Relaxed structures: Pm-3m CoGa(110) on I222 Ag2BaSnSe4(001)

9 cells of CoGa(110) on 2 of Ag2BaSnSe4(001), with [1-1-2] along [100]; the film is strained by +2.8% and +1.5% in the plane and −1.5% along its normal. The learned potential PET-MAD placed the film on the substrate, for up to three pairs of terminations. DFT then relaxed up to 6 Å on each side of the interface, with the rest of the substrate held and the rest of the film rigid, and the same atoms of each slab alone.

The interface (24 Ag, 12 Ba, 54 Co, 54 Ga, 48 Se and 12 Sn atoms), relaxed in r2SCAN+rVV10:
204
Lattice="7.139 0 0 0 14.9571 0 0 0 50.4" pbc="T T F"
Se 5.136 1.505 7.534
Se 1.985 5.999 7.531
Se 5.136 8.983 7.534
Se 1.985 13.478 7.531
Ag 7.13 0.016 7.683
Ag 7.13 7.494 7.683
Sn 3.562 0.009 8.857
Sn 3.562 7.487 8.857
Ba 7.136 3.743 9.144
Ba 7.136 11.222 9.144
Se 2.142 1.494 10.411
Se 4.992 6.001 10.4
Se 2.142 8.972 10.411
Se 4.992 13.48 10.4
Ag 0.001 0.003 10.607
Ag 0.001 7.482 10.607
Ag 3.571 3.747 11.646
Ag 3.571 11.225 11.646
Se 5.676 2.244 11.741
Se 1.458 5.241 11.739
Se 5.676 9.723 11.741
Se 1.458 12.72 11.739
Ba 3.57 0 13.173
Sn 0 3.739 13.173
Ba 3.57 7.479 13.173
Sn 0 11.218 13.173
Se 1.465 2.261 14.626
Se 5.674 5.218 14.626
Se 1.465 9.739 14.626
Se 5.674 12.696 14.626
Ag 3.57 3.739 14.665
Ag 3.57 11.218 14.665
Ag 0 0 15.856
Se 5.034 1.479 15.895
Se 2.105 6 15.895
Ag 0 7.479 15.856
Se 5.034 8.957 15.895
Se 2.105 13.479 15.895
Sn 3.57 0 17.348
Ba 0 3.739 17.348
Sn 3.57 7.479 17.348
Ba 0 11.218 17.348
Ag 0 0 18.84
Se 2.105 1.479 18.801
Se 5.034 6 18.801
Ag 0 7.479 18.84
Se 2.105 8.957 18.801
Se 5.034 13.479 18.801
Ag 3.57 3.739 20.031
Ag 3.57 11.218 20.031
Se 5.674 2.261 20.07
Se 1.465 5.218 20.07
Se 5.674 9.739 20.07
Se 1.465 12.696 20.07
Ba 3.57 0 21.522
Sn 0 3.739 21.522
Ba 3.57 7.479 21.522
Sn 0 11.218 21.522
Se 1.465 2.261 22.975
Ag 3.57 3.739 23.014
Se 5.674 5.218 22.975
Se 1.465 9.739 22.975
Ag 3.57 11.218 23.014
Se 5.674 12.696 22.975
Ag 0 0 24.205
Se 5.034 1.479 24.244
Se 2.105 6 24.244
Ag 0 7.479 24.205
Se 5.034 8.957 24.244
Se 2.105 13.479 24.244
Sn 3.57 0 25.697
Ba 0 3.739 25.697
Sn 3.57 7.479 25.697
Ba 0 11.218 25.697
Se 1.939 1.427 26.991
Se 5.146 5.994 27.047
Se 2.152 9.007 27.17
Se 4.884 13.353 27.165
Ag 0.047 7.544 27.317
Ag 3.655 3.632 27.867
Ag 7.056 14.821 28.02
Se 5.876 2.253 28.236
Se 1.608 5.207 28.38
Ag 3.481 11.362 28.517
Se 5.6 9.71 28.635
Se 1.042 12.481 28.845
Ba 3.611 0.427 29.451
Ba 3.681 7.266 29.665
Sn 1.121 3.997 30.62
Sn 6.72 10.959 30.558
Ag 6.653 1.666 30.655
Ag 0.865 14.223 30.739
Se 4.125 3.336 30.973
Se 6.61 6.577 31.004
Se 2.144 9.79 31.017
Se 4.157 12.881 31.223
Co 5.529 11.637 32.656
Ga 2.621 1.148 32.821
Co 0.349 5.26 32.848
Ga 5.2 9.319 32.825
Ga 5.187 14.557 32.774
Co 4.906 2.017 32.87
Ga 0.275 2.777 32.941
Co 2.684 3.635 32.863
Ga 5.151 4.519 32.892
Ga 2.813 6.148 32.873
Co 5.199 6.89 32.944
Ga 0.498 7.81 32.851
Co 0.587 10.183 32.882
Ga 2.935 11.234 32.886
Ga 0.46 12.832 32.903
Co 2.666 13.719 32.929
Co 0.306 0.391 32.992
Co 2.796 8.581 32.956
Ga 1.609 4.549 34.833
Co 4.07 10.355 34.849
Ga 6.447 11.155 34.805
Ga 4.05 12.85 34.757
Co 3.972 0.376 34.86
Ga 6.295 1.221 34.868
Co 1.572 2.062 34.904
Ga 3.943 2.878 34.856
Co 6.351 3.724 34.908
Co 4.012 5.371 34.917
Ga 6.419 6.201 34.877
Co 1.653 7.026 34.909
Ga 4.047 7.846 34.865
Co 6.45 8.683 34.881
Ga 1.695 9.518 34.889
Co 1.677 12.002 34.884
Co 6.35 13.66 34.863
Ga 1.583 14.515 34.88
Co 0.42 0.385 36.841
Ga 2.804 1.203 36.833
Co 5.173 2.049 36.841
Ga 0.419 2.874 36.847
Co 2.8 3.706 36.837
Co 0.443 5.365 36.844
Ga 2.823 6.197 36.849
Co 5.213 7.037 36.849
Co 2.852 8.692 36.849
Ga 5.225 9.528 36.827
Co 0.46 10.36 36.833
Ga 2.853 11.188 36.828
Co 5.211 12.014 36.806
Ga 0.44 12.844 36.822
Co 2.826 13.672 36.827
Ga 5.184 14.502 36.828
Ga 5.189 4.537 36.855
Ga 0.456 7.864 36.851
Co 4.013 0.384 38.801
Ga 6.392 1.216 38.819
Co 1.633 2.046 38.801
Ga 4.012 2.878 38.819
Co 6.393 3.708 38.801
Ga 1.633 4.54 38.819
Co 4.013 5.37 38.801
Ga 6.392 6.202 38.819
Co 1.633 7.032 38.801
Ga 4.012 7.864 38.819
Co 6.393 8.694 38.801
Ga 1.633 9.525 38.819
Co 4.013 10.356 38.801
Ga 6.392 11.187 38.819
Co 1.633 12.018 38.801
Ga 4.012 12.849 38.819
Co 6.393 13.68 38.801
Ga 1.633 14.511 38.819
Co 0.441 0.383 40.747
Co 5.201 2.045 40.747
Co 2.821 3.707 40.747
Co 0.441 5.369 40.747
Co 5.201 7.03 40.747
Co 2.821 8.692 40.747
Co 0.441 10.354 40.747
Co 5.201 12.016 40.747
Co 2.821 13.678 40.747
Ga 2.821 1.215 40.784
Ga 0.442 2.877 40.784
Ga 5.201 4.539 40.784
Ga 2.821 6.201 40.784
Ga 0.442 7.863 40.784
Ga 5.201 9.525 40.784
Ga 2.821 11.187 40.784
Ga 0.442 12.849 40.784
Ga 5.201 14.511 40.784
Co 4.013 0.387 42.646
Co 1.633 2.049 42.646
Co 6.393 3.711 42.646
Co 4.013 5.372 42.646
Co 1.633 7.034 42.646
Co 6.393 8.696 42.646
Co 4.013 10.358 42.646
Co 1.633 12.02 42.646
Co 6.393 13.682 42.646
Ga 6.393 1.219 42.899
Ga 4.013 2.881 42.899
Ga 1.634 4.543 42.899
Ga 6.393 6.205 42.899
Ga 4.013 7.867 42.899
Ga 1.634 9.529 42.899
Ga 6.393 11.19 42.899
Ga 4.013 12.852 42.899
Ga 1.634 14.514 42.899

The strained slab of Pm-3m CoGa(110) alone (54 Co and 54 Ga atoms), relaxed in r2SCAN+rVV10:
108
Lattice="7.139 0 0 0 14.9571 0 0 0 24" pbc="T T F"
Ga 2.827 1.2 6.93
Ga 0.448 2.862 6.93
Ga 5.207 4.524 6.93
Ga 2.827 6.186 6.93
Ga 0.448 7.848 6.93
Ga 5.207 9.51 6.93
Ga 2.827 11.172 6.93
Ga 0.448 12.833 6.93
Ga 5.207 14.495 6.93
Co 0.447 0.368 7.183
Co 5.206 2.03 7.183
Co 2.827 3.691 7.183
Co 0.447 5.353 7.183
Co 5.206 7.015 7.183
Co 2.827 8.677 7.183
Co 0.447 10.339 7.183
Co 5.206 12.001 7.183
Co 2.827 13.663 7.183
Ga 6.394 1.197 9.046
Ga 4.014 2.858 9.046
Ga 1.635 4.52 9.046
Ga 6.394 6.182 9.046
Ga 4.014 7.844 9.046
Ga 1.635 9.506 9.046
Ga 6.394 11.168 9.046
Ga 4.014 12.83 9.046
Ga 1.635 14.492 9.046
Co 4.015 0.364 9.08
Co 1.635 2.026 9.08
Co 6.394 3.688 9.08
Co 4.015 5.35 9.08
Co 1.635 7.012 9.08
Co 6.394 8.674 9.08
Co 4.015 10.336 9.08
Co 1.635 11.998 9.08
Co 6.394 13.66 9.08
Co 0.446 0.366 11.027
Ga 2.826 1.197 11.009
Co 5.206 2.027 11.027
Ga 0.446 2.859 11.009
Co 2.826 3.689 11.027
Ga 5.206 4.521 11.009
Co 0.446 5.351 11.027
Ga 2.826 6.183 11.009
Co 5.206 7.013 11.027
Ga 0.446 7.845 11.009
Co 2.826 8.675 11.027
Ga 5.206 9.507 11.009
Co 0.446 10.337 11.027
Ga 2.826 11.169 11.009
Co 5.206 11.999 11.027
Ga 0.446 12.831 11.009
Co 2.826 13.661 11.027
Ga 5.206 14.492 11.009
Co 4.016 0.365 12.972
Ga 6.395 1.197 12.99
Co 1.637 2.027 12.972
Ga 4.016 2.858 12.99
Co 6.396 3.689 12.972
Ga 1.636 4.52 12.99
Co 4.016 5.351 12.972
Ga 6.395 6.182 12.99
Co 1.637 7.013 12.972
Ga 4.016 7.844 12.99
Co 6.396 8.675 12.972
Ga 1.636 9.506 12.99
Co 4.016 10.336 12.972
Ga 6.395 11.168 12.99
Co 1.637 11.998 12.972
Ga 4.016 12.83 12.99
Co 6.396 13.66 12.972
Ga 1.636 14.492 12.99
Co 0.445 0.363 14.918
Co 5.204 2.025 14.918
Co 2.824 3.687 14.918
Co 0.445 5.349 14.918
Co 5.204 7.011 14.918
Co 2.824 8.673 14.918
Co 0.445 10.335 14.918
Co 5.204 11.997 14.918
Co 2.824 13.659 14.918
Ga 2.824 1.196 14.955
Ga 0.445 2.858 14.955
Ga 5.204 4.52 14.955
Ga 2.824 6.182 14.955
Ga 0.445 7.843 14.955
Ga 5.204 9.505 14.955
Ga 2.824 11.167 14.955
Ga 0.445 12.829 14.955
Ga 5.204 14.491 14.955
Co 4.016 0.367 16.817
Co 1.637 2.029 16.817
Co 6.396 3.691 16.817
Co 4.016 5.353 16.817
Co 1.637 7.015 16.817
Co 6.396 8.677 16.817
Co 4.016 10.339 16.817
Co 1.637 12.001 16.817
Co 6.396 13.663 16.817
Ga 6.396 1.2 17.07
Ga 4.017 2.862 17.07
Ga 1.637 4.524 17.07
Ga 6.396 6.185 17.07
Ga 4.017 7.847 17.07
Ga 1.637 9.509 17.07
Ga 6.396 11.171 17.07
Ga 4.017 12.833 17.07
Ga 1.637 14.495 17.07
